Relaxed structures: Pbca ZnAs(010) on R-3m Ba3V2O8(01-12)

1 cell of ZnAs(010) on 1 of Ba3V2O8(01-12), with [100] along [2-1-10]; the film is strained by +4.0% and +1.6% in the plane and −1.5% along its normal. The learned potential PET-MAD placed the film on the substrate, for up to three pairs of terminations. DFT then relaxed up to 6 Å on each side of the interface, with the rest of the substrate held and the rest of the film rigid, and the same atoms of each slab alone.

The strained slab of Pbca ZnAs(010) alone (28 As and 28 Zn atoms), relaxed in r2SCAN+rVV10:
56
Lattice="5.7508 0 0 0 7.8337 0 0 0 36" pbc="T T F"
As 0.541 0.877 6.552
As 3.417 6.169 6.551
Zn 2.341 2.436 7.295
Zn 5.217 4.609 7.294
As 4.749 2.293 7.849
As 1.873 4.753 7.849
Zn 5.265 7.045 8.114
Zn 2.388 7.831 8.114
Zn 5.665 2.612 10.117
Zn 2.791 4.434 10.118
As 1.8 0.769 10.397
As 4.673 6.276 10.398
As 3.38 2.337 11.42
As 0.504 4.709 11.417
Zn 5.25 0.51 11.677
Zn 2.369 6.536 11.682
Zn 2.372 2.616 13.662
Zn 5.247 4.428 13.657
As 0.505 0.794 13.918
As 3.379 6.25 13.92
As 4.69 2.338 14.971
As 1.815 4.707 14.973
Zn 2.823 0.506 15.231
Zn 5.701 6.539 15.234
Zn 5.7 2.619 17.211
Zn 2.824 4.426 17.214
As 1.816 0.791 17.472
As 4.69 6.255 17.473
As 3.38 2.337 18.526
As 0.504 4.709 18.524
Zn 5.25 0.51 18.783
Zn 2.369 6.536 18.788
Zn 2.372 2.616 20.768
Zn 5.247 4.428 20.764
As 0.505 0.794 21.024
As 3.379 6.25 21.026
As 4.69 2.338 22.077
As 1.815 4.707 22.079
Zn 2.823 0.506 22.338
Zn 5.701 6.539 22.34
Zn 5.7 2.619 24.317
Zn 2.824 4.426 24.32
As 1.816 0.791 24.578
As 4.69 6.255 24.579
As 3.405 2.358 25.602
As 0.529 4.689 25.602
Zn 5.284 0.517 25.866
Zn 2.403 6.53 25.87
Zn 2.783 3.108 27.864
Zn 5.678 3.911 27.865
As 0.455 0.872 28.12
As 3.33 6.181 28.12
Zn 2.882 0.665 28.675
Zn 0.007 6.373 28.66
As 4.656 2.258 29.431
As 1.787 4.785 29.428
